Relaxed structures: amorphous Ge21S62Te17

A learned potential made each cell by melting and quenching, and DFT then relaxed it at 0 K.

A cell of the glass, with its volume free (Ge21S62Te17), relaxed in r2SCAN+rVV10:
100
Lattice="14.4286 0 0 0 14.4286 0 0 0 14.4286" pbc="T T T"
Te 6.988 3.327 0.14
S 3.684 8.54 0.097
Ge 10.679 2.981 0.213
S 9.502 9.803 0.236
S 12.607 4.142 0.293
S 13.576 0.945 0.792
Ge 5.621 7.952 0.997
S 10.501 13.148 0.966
Te 1.412 11.92 1.467
Te 6.713 0.565 1.837
S 3.365 5.509 1.819
Ge 11.714 0.354 1.881
S 5.364 5.981 2.079
S 10.362 2.092 2.218
Ge 8.44 9.344 2.167
S 6.244 9.731 2.184
S 8.656 7.14 2.584
Ge 0.053 0.615 2.834
S 1.95 13.88 2.752
S 4.984 1.929 2.862
S 6.295 12.842 2.979
S 14.425 7.732 3.138
S 11.69 5.862 3.242
S 9.542 10.801 3.419
S 12.667 14.007 3.728
S 0.474 2.556 3.868
S 1.567 8.099 4.248
S 13.312 6.299 4.281
S 9.234 0.078 4.557
Te 9.7 7.025 4.764
Ge 5.789 2.174 4.928
S 7.71 3.367 4.898
Ge 7.279 13.416 4.866
Te 3.312 4.928 5.045
Te 12.321 9.138 5.141
Te 13.09 2.597 5.542
Ge 9.001 10.402 5.552
S 7.969 8.498 5.878
Te 4.639 7.091 5.971
S 5.933 0.278 6.088
S 3.112 11.853 6.236
S 4.236 3.064 6.251
S 9.624 0.563 6.491
Te 0.274 9.496 6.549
S 11.043 10.706 6.49
S 7.617 11.898 6.458
Te 2.19 14.074 6.614
Te 13.948 13.331 6.663
Ge 8.618 2.599 6.783
S 10.455 3.881 7.274
Te 14.416 3.999 7.425
S 2.91 7.493 7.666
S 14.095 11.358 7.998
S 1.536 2.265 8.113
S 7.547 6.061 8.081
S 10.871 7.543 8.238
S 5.504 10.044 8.161
Ge 3.855 11.58 8.328
S 7.208 2.363 8.506
S 4.38 13.621 9.115
S 4.381 4.329 9.231
Ge 6.616 4.41 9.239
Ge 9.474 6.095 9.248
Ge 3.962 8.783 9.153
S 10.403 4.057 9.308
S 11.402 13.329 9.331
S 8.967 10.572 9.396
S 2.574 10.414 9.776
Ge 10.269 8.836 9.97
Ge 0.774 1.499 10.086
S 0.756 13.677 10.247
S 1.565 6.012 10.337
S 13.036 1.852 10.464
Te 6.296 13.202 10.515
Ge 10.475 11.727 10.57
Ge 13.032 14.054 10.689
Ge 3.754 5.763 10.828
S 4.884 7.688 10.845
S 11.794 9.999 11.124
S 9.266 7.228 11.162
S 7.331 4.621 11.321
S 2.116 2.498 11.62
S 12.753 5.913 11.621
Te 6.884 2.32 12.023
Ge 0.453 5.445 12.194
S 9.223 12.648 12.193
S 12.786 13.111 12.69
S 5.465 13.714 12.71
S 10.427 1.564 12.882
S 0.762 3.299 12.901
S 4.078 5.013 12.9
Te 7.671 9.675 13.132
Ge 10.768 13.831 13.313
Te 4.493 11.708 13.637
S 2.131 12.363 13.67
S 7.07 7.441 13.799
Te 11.887 6.245 13.851
S 0.824 6.747 13.982
Ge 2.995 6.431 14.237
S 9.105 4.529 14.325

A cell of the glass, with its volume free (Ge21S62Te17), relaxed in r2SCAN+rVV10:
100
Lattice="14.3288 0 0 0 14.3288 0 0 0 14.3288" pbc="T T T"
S 11.84 6.235 0.209
Ge 0.484 1.883 0.445
S 9.482 2.004 0.726
S 1.168 6.124 0.79
Te 7.146 10.976 0.833
Te 2.432 10.031 1.305
S 13.017 2.744 1.465
S 2.29 2.798 1.484
Te 4.628 14.263 1.579
Te 5.926 3.014 1.826
Te 7.241 13.409 2.011
S 7.515 4.898 2.077
Ge 9.14 3.456 2.408
Te 13.765 12.677 2.377
S 11.472 13.507 2.49
S 5.94 9.719 2.554
S 4.217 10.756 2.802
S 12.111 7.936 3.018
S 11.015 4.465 3.13
S 3.119 5.859 3.59
S 3.949 14.198 3.919
S 0.924 8.943 4.038
S 5.012 2.929 4.105
S 8.769 2.199 4.247
S 4.319 7.382 4.247
S 9.749 10.353 4.285
S 14.129 5.338 4.623
Ge 13.622 7.523 4.607
Ge 10.792 8.443 4.745
Ge 11.439 14.038 4.655
S 5.382 1.053 4.793
S 9.188 6.887 4.816
Ge 10.706 3.102 4.871
S 12.366 1.646 5.261
Ge 2.703 8.507 5.332
S 9.377 13.638 5.445
Ge 1.904 5.388 5.453
S 12.488 12.405 5.837
Ge 10.361 11.695 5.943
S 3.504 10.394 6.152
S 12.358 8.257 6.347
S 2.661 3.448 6.363
S 6.544 5.55 6.501
S 6.794 9.114 6.559
S 10.445 4.385 6.679
Ge 8.023 7.244 6.67
S 2.074 7.051 6.923
S 6.724 12.389 7.185
S 13.837 3.579 7.53
S 3.534 13.875 7.822
S 9.963 10.768 7.914
Ge 7.729 10.563 7.982
Ge 11.724 3.427 8.194
Te 3.936 9.711 8.419
S 9.259 7.193 8.531
Te 3.087 3.87 8.66
Ge 5.561 13.54 8.716
Te 6.567 4.768 8.754
S 11.013 1.376 8.875
S 6.631 1.162 9.023
S 1.963 10.733 9.333
Te 13.947 0.111 9.573
Te 0.527 3.148 9.674
Te 12.717 11.84 9.708
Ge 2.861 12.749 9.65
S 5.774 6.791 9.785
S 11.457 4.474 10.141
Ge 7.75 7.833 10.069
S 7.424 10.057 10.126
Te 13.818 7.81 10.196
S 4.916 12.555 10.606
Ge 10.739 2.474 10.821
S 8.95 13.373 10.768
Ge 7.658 0.862 10.977
S 1.513 13.908 10.989
S 11.692 8.464 11.075
S 8.62 2.83 11.406
S 14.216 5.935 11.662
S 13.817 11.388 11.813
Te 4.208 1.364 12.043
S 8.566 7.411 12.13
Te 3.908 8.667 12.089
S 11.879 1.447 12.462
Ge 12.485 9.854 12.657
S 6.32 0.553 12.775
S 5.132 3.545 12.815
S 3.709 4.98 12.767
S 8.877 12.969 12.844
S 0.742 3.049 12.855
S 6.901 6.617 13.065
Te 3.368 11.052 13.268
S 10.97 4.836 13.369
S 10.73 12.617 13.567
Ge 13.897 6.766 13.702
S 5.717 8.075 13.761
S 10.79 10.596 13.95
S 13.96 8.949 14.103
Ge 11.408 2.775 14.233
Ge 2.055 4.312 14.175
Te 0.301 13.682 14.321

A cell of the glass, with its volume free (Ge21S62Te17), relaxed in r2SCAN+rVV10:
100
Lattice="14.2666 0 0 0 14.2666 0 0 0 14.2666" pbc="T T T"
Te 12.132 4.694 0.018
Te 3.659 5.174 0.034
Te 13.415 1.221 0.165
S 5.477 0.058 0.565
S 14.213 5.67 0.702
Te 11.622 11.25 0.705
Te 9.921 6.14 1.074
S 5.776 7.659 1.317
Te 9.484 2.907 1.577
S 8.985 0.444 1.676
S 1.692 0.89 1.671
Te 12.56 8.874 1.739
S 1.927 8.379 1.952
S 7.25 11.332 1.967
S 3.515 11.903 2.143
Ge 5.576 12.797 2.18
Te 5.557 3.71 2.256
S 0.463 9.63 2.615
Te 6.827 6.131 2.831
S 3.279 4.181 3.129
Te 11.678 2.55 3.231
S 0.922 0.044 3.367
Ge 2.663 13.008 3.895
Te 10.467 7.947 4.152
S 5.969 13.471 4.264
S 4.216 0.217 4.597
Te 12.609 6.205 4.571
S 2.925 3.482 5.015
S 11.398 4.182 5.009
S 4.005 6.869 5.054
S 1.995 11.362 5.245
Te 9.278 1.177 5.488
S 8.941 6.638 5.576
S 6.546 9.548 5.62
S 12.712 11.212 5.921
Te 10.385 11.823 6.003
Ge 4.244 4.943 6.116
S 6.274 3.916 6.195
Ge 5.042 8.172 6.562
S 10.781 14.127 6.725
S 0.861 0.073 6.818
Ge 7.954 8.223 6.804
S 7.314 0.65 7.003
Ge 1.851 12.392 7.214
S 7.435 13.004 7.447
S 3.262 9.006 7.537
S 12.957 8.276 7.901
S 4.323 1.587 8.016
S 6.414 7.115 7.956
Ge 13.088 10.51 8.016
S 1.132 3.137 8.084
S 9.467 9.208 8.139
S 3.901 12.563 8.11
Ge 5.495 3.455 8.252
S 12.299 4.773 8.311
S 3.949 5.101 8.321
S 0.867 11.115 8.722
Ge 0.56 1.101 8.792
Ge 4.088 10.521 8.963
S 12.643 0.922 9.228
Ge 14.185 4.38 9.451
S 9.002 6.136 9.468
S 11.658 11.305 9.523
S 8.411 12.919 9.461
S 1.027 6.298 9.688
S 6.209 10.367 9.667
S 8.881 0.519 9.863
S 9.04 8.131 9.86
S 6.889 3.536 9.977
Ge 11.006 5.28 10.039
Ge 13.52 7.674 9.965
Ge 3.722 1.417 10.147
S 1.855 0.238 10.395
Ge 7.064 1.473 10.912
S 3.115 9.97 10.906
S 10.381 3.393 11.038
S 5.293 0.129 11.112
Ge 12.243 2.111 11.102
S 3.424 3.422 11.091
S 12.009 6.774 11.345
S 0.03 9.245 11.31
Ge 12.876 11.023 11.415
S 14.014 3.427 11.485
Ge 5.211 9.65 11.542
S 14.179 12.705 11.777
S 5.6 7.48 11.936
S 11.66 0.796 12.802
S 11.164 10.505 12.754
S 7.682 2.115 12.99
S 8.321 12.764 12.973
Te 1.368 6.59 13.193
Te 2.798 2.788 13.368
S 5.159 10.915 13.371
S 8.32 5.793 13.482
S 8.439 9.286 13.484
Ge 7.001 7.586 13.677
Ge 7.27 11.096 14.02
Te 1.017 13.464 13.995
Ge 7.626 0.242 14.202
S 2.172 8.717 14.232

A cell of the glass, with its volume free (Ge21S62Te17), relaxed in r2SCAN+rVV10:
100
Lattice="14.2993 0 0 0 14.2993 0 0 0 14.2993" pbc="T T T"
S 3.991 3.426 0.01
Ge 1.81 3.096 0.282
S 12.489 11.307 0.593
S 7.42 14.293 0.75
Te 10.498 7.445 1.096
Te 6.664 8.344 1.183
S 5.656 6.09 1.266
S 12.024 3.226 1.408
Ge 1.292 11.214 1.415
Ge 8.157 12.239 1.425
Ge 11.494 13.131 1.486
Ge 13.914 4.405 1.619
S 3.584 13.597 1.596
S 8.723 3.538 1.694
S 2.99 9.815 1.869
S 13.575 10.505 2.132
S 1.609 13.346 2.08
S 8.732 8.494 2.364
S 1.316 3.188 2.459
S 13.612 6.456 2.457
S 7.025 2.794 2.559
S 12.985 14.207 2.722
Te 6.402 11.095 2.946
S 9.831 12.609 2.872
S 4.909 5.34 2.979
Ge 12.088 1.89 3.223
Te 11.455 6.318 3.504
Ge 4.222 13.393 3.735
S 6.437 4.248 3.877
S 6.412 13.412 4.02
S 10.16 1.699 4.369
S 3.391 11.515 4.68
S 13.315 2.756 4.869
S 2.998 0.556 4.957
Te 0.104 8.835 5.2
S 6.279 7.324 5.301
Te 11.119 9.275 5.412
S 1.331 5.169 5.529
S 8.746 10.012 5.476
S 0.009 12.867 5.479
Te 4.028 8.081 5.805
Ge 2.19 12.969 5.867
Ge 11.387 2.535 6.05
Te 13.625 6.372 6.147
Te 5.858 0.971 6.639
Ge 7.633 8.512 6.643
S 10.456 4.435 6.69
S 11.414 11.29 6.85
Te 2.913 5.993 7.159
Ge 13.565 11.598 7.158
Te 8.484 0.648 7.408
S 0.532 9.759 7.395
S 5.676 3.173 7.637
S 11.742 1.084 7.733
S 9.096 7.327 7.89
S 1.134 1.407 8.029
S 2.817 12.599 7.96
S 6.418 9.564 8.219
S 13.468 4.286 8.622
Ge 13.452 2.057 8.813
S 7.696 6.26 8.972
Ge 1.202 13.696 9.003
Te 11.121 4.586 9.079
S 13.558 12.624 9.118
Ge 6.146 2.307 9.628
S 8.237 1.483 9.693
Ge 6.335 7.895 9.697
Te 12.164 8.651 9.76
Te 8.818 11.187 9.833
S 4.397 6.779 9.884
S 4.667 0.637 10.006
S 1.124 7.651 10.272
S 3.666 10.364 10.432
S 6.697 12.196 10.355
S 14.182 9.21 10.948
S 10.287 12.843 10.863
S 13.182 1.6 10.99
S 2.198 3.26 11.048
Ge 3.143 8.28 10.989
S 1.783 13.736 11.122
S 5.849 3.841 11.239
Ge 5.632 10.615 11.545
Ge 1.017 1.452 11.667
S 6.789 8.71 11.718
Te 10.522 7.776 11.762
S 4.646 0.683 12.066
Ge 4.095 2.819 12.176
Te 11.626 5.275 12.32
Te 9.468 3.52 12.394
Ge 9.529 13.118 12.916
S 7.603 14.254 13
S 3.39 7.927 13.183
S 1.441 11.143 13.478
S 5.147 11.248 13.617
S 1.015 1.144 13.86
S 0.508 4.773 13.892
S 8.972 11.182 13.927
S 11.025 0.081 14.013
Ge 3.293 10.009 13.963
S 8.13 4.389 14.171

A cell of the glass, with its volume free (Ge21S62Te17), relaxed in r2SCAN+rVV10:
100
Lattice="14.2811 0 0 0 14.2811 0 0 0 14.2811" pbc="T T T"
Ge 11.619 9.269 0.293
S 14.239 4.639 0.423
Ge 0.097 11.661 0.641
S 8.953 5.556 0.684
Te 4.995 4.999 0.759
Te 5.937 2.501 1.227
S 12.587 7.472 1.173
S 1.931 10.629 1.37
Ge 12.227 14.163 1.652
S 7.541 8.247 1.828
Ge 7.202 10.455 1.775
S 13.272 1.833 1.867
S 10.733 10.525 1.881
S 9.317 1.438 2.419
S 5.134 10.956 2.478
S 13.465 12.476 2.513
S 10.383 14.045 2.92
S 1.821 3.429 3.058
Te 10.908 5.053 3.178
S 2.19 7.229 3.249
S 3.134 1.93 3.415
S 8.266 11.216 3.6
Te 11.099 9.165 3.893
Ge 2.856 5.229 4.021
S 13.507 9.205 4.229
Ge 6.225 11.865 4.184
S 5.938 14.063 4.221
Te 9.393 3.026 4.254
S 5.082 4.972 4.257
Te 3.556 8.636 4.646
Te 13.258 5.164 4.658
S 2.868 13.535 5.241
S 2.916 1.301 5.412
Te 10.757 12.002 5.792
Te 0.76 12.483 5.768
Te 12.976 7.589 5.946
S 6.932 0.161 5.985
S 5.571 11.057 6.145
S 2.376 5.154 6.243
Ge 4.587 4.946 6.441
Te 9.119 6.432 6.417
S 10.619 14.238 6.848
Te 14.204 2.173 7.218
Te 2.4 8.36 7.19
S 12.278 10.959 7.356
Ge 6.351 12.737 7.381
S 5.252 3.071 7.485
S 8.808 4.387 7.655
S 5.612 6.37 7.841
S 2.836 10.574 8.072
S 1.231 11.846 8.056
Te 8.595 8.23 8.375
S 8.175 11.922 8.396
Ge 6.7 4.492 8.464
S 12.901 5.628 8.476
Ge 9.29 13.839 8.581
Te 12.334 3.304 8.828
S 7.734 1.181 8.879
Te 1.88 1.62 9.037
S 4.859 13.172 8.984
S 11.3 10.596 9.132
S 10.824 8.632 9.312
Te 2.777 4.168 9.543
S 12.414 14.22 9.69
S 0.596 8.253 9.923
Ge 6.232 0.165 10.202
Ge 14.04 6.199 10.3
S 10.497 14.116 10.459
S 7.259 4.286 10.611
S 3.937 7.545 10.912
S 13.501 12.967 10.863
S 4.708 1.535 11.039
S 1.175 4.784 11.222
S 6.067 10.407 11.161
Ge 1.99 8.39 11.657
S 7.472 13.561 11.837
S 12.483 6.523 11.87
S 2.17 10.61 11.862
Ge 5.819 3.235 11.994
Ge 5.405 8.581 12.241
S 13.908 2.009 12.389
S 7.038 7.091 12.465
Ge 6.31 11.913 12.781
Ge 13.511 14.158 12.763
S 4.095 4.362 12.889
S 10.029 8.696 13.071
S 10.3 5.1 13.4
S 13.121 10.496 13.432
S 7.328 2.621 13.53
S 10.727 3.144 13.5
S 1.465 7.477 13.635
Ge 13.686 6.572 13.718
S 4.402 12.66 13.657
Ge 3.216 10.751 13.814
S 11.555 13.852 13.834
S 0.987 13.414 13.894
Ge 12.91 2.919 14.2
Ge 8.416 7.603 14.169
S 7.962 11.467 14.242
S 4.561 9.003 14.255

A cell of the glass, with its volume free (Ge21S62Te17), relaxed in r2SCAN+rVV10:
100
Lattice="14.4812 0 0 0 14.4812 0 0 0 14.4812" pbc="T T T"
S 7.662 2.845 0.063
Ge 5.709 3.923 0.169
Te 0.142 10.018 0.173
S 2.534 5.943 0.737
S 6.583 11.395 0.7
Ge 5.192 13.144 0.659
Te 10.481 10.576 0.851
S 3.129 12.25 1.01
S 0.964 1.994 1.535
Te 8.532 12.678 1.53
Te 13.529 3.406 1.562
S 5.626 7.94 1.675
S 5.872 0.293 2.021
S 11.391 14.333 2.073
Ge 4.2 6.243 2.196
S 5.501 4.424 2.327
S 10.503 5.434 2.409
S 3.337 10.72 2.366
S 14.43 12.529 2.618
S 11.674 6.998 3.052
S 11.249 10.61 3.077
Ge 12.263 12.619 3.227
S 0.189 8.94 3.631
S 8.623 2.844 3.729
Te 5.499 9.162 3.734
S 8.513 12.312 3.746
Ge 11.084 0.706 4.163
Ge 10.434 4.074 4.219
S 14.479 5.375 4.228
S 3.355 6.494 4.193
Ge 0.661 11.075 4.152
S 2.876 11.453 4.231
Te 2.121 4.268 4.251
Te 5.768 13.836 4.288
S 12.131 2.662 4.534
Te 3.199 0.462 4.782
S 8.979 1.138 4.813
Te 7.02 6.983 4.841
S 0.624 1.822 4.858
S 8.793 8.599 4.89
Ge 10.711 7.425 5.031
S 12.022 13.493 5.276
S 5.447 3.657 5.698
Ge 14.036 8.363 5.711
S 10.274 5.457 5.996
S 14.296 6.201 6.148
S 11.892 8.915 6.169
S 14.425 11.493 6.236
Ge 4.004 2.133 6.581
S 9.115 11.815 6.888
Ge 0.576 1.973 7.014
S 0.727 9.756 7.033
S 6.33 6.889 7.145
Te 5.13 10.717 7.138
Ge 6.151 4.641 7.554
Te 6.945 12.694 7.563
S 2.361 3.082 7.787
S 13.284 3.018 7.97
S 0.323 0.023 8.114
S 11.061 0.127 8.134
S 5.347 1.106 8.077
S 8.097 3.829 8.32
S 10.045 11.042 8.529
Ge 12.975 1.015 8.892
Te 12.027 6.336 9.121
S 3.729 7.862 9.072
S 4.719 4.608 9.262
Te 9.559 7.482 9.286
Ge 11.093 12.811 9.456
Te 5.351 9.537 9.668
Ge 4.904 2.426 9.815
S 13.242 12.268 9.857
Te 8.232 5.281 10.251
S 0.513 8.571 10.259
Ge 2.47 7.761 10.934
S 3.143 1.665 10.958
S 12.878 1.404 11.084
S 9.917 13.369 11.253
S 6.448 2.135 11.407
S 12.518 6.112 11.45
S 2.324 5.638 11.621
Ge 13.536 8.036 11.894
Te 10.098 3.201 11.961
S 11.97 9.649 11.97
Ge 13.244 11.5 11.969
Ge 11.539 0.039 12.277
Ge 4.68 1.366 12.566
S 3.632 8.559 12.686
S 0.87 11.124 12.655
S 0.906 3.216 12.983
S 5.067 13.679 12.963
S 5.72 5.73 13.32
Ge 3.574 6.388 13.316
S 12.607 12.998 13.495
S 13.673 4.015 13.623
S 10.752 1.494 13.704
S 8.964 4.266 13.793
Te 0.754 0.936 13.865
S 0.045 7.726 13.859
S 4.043 2.479 14.373
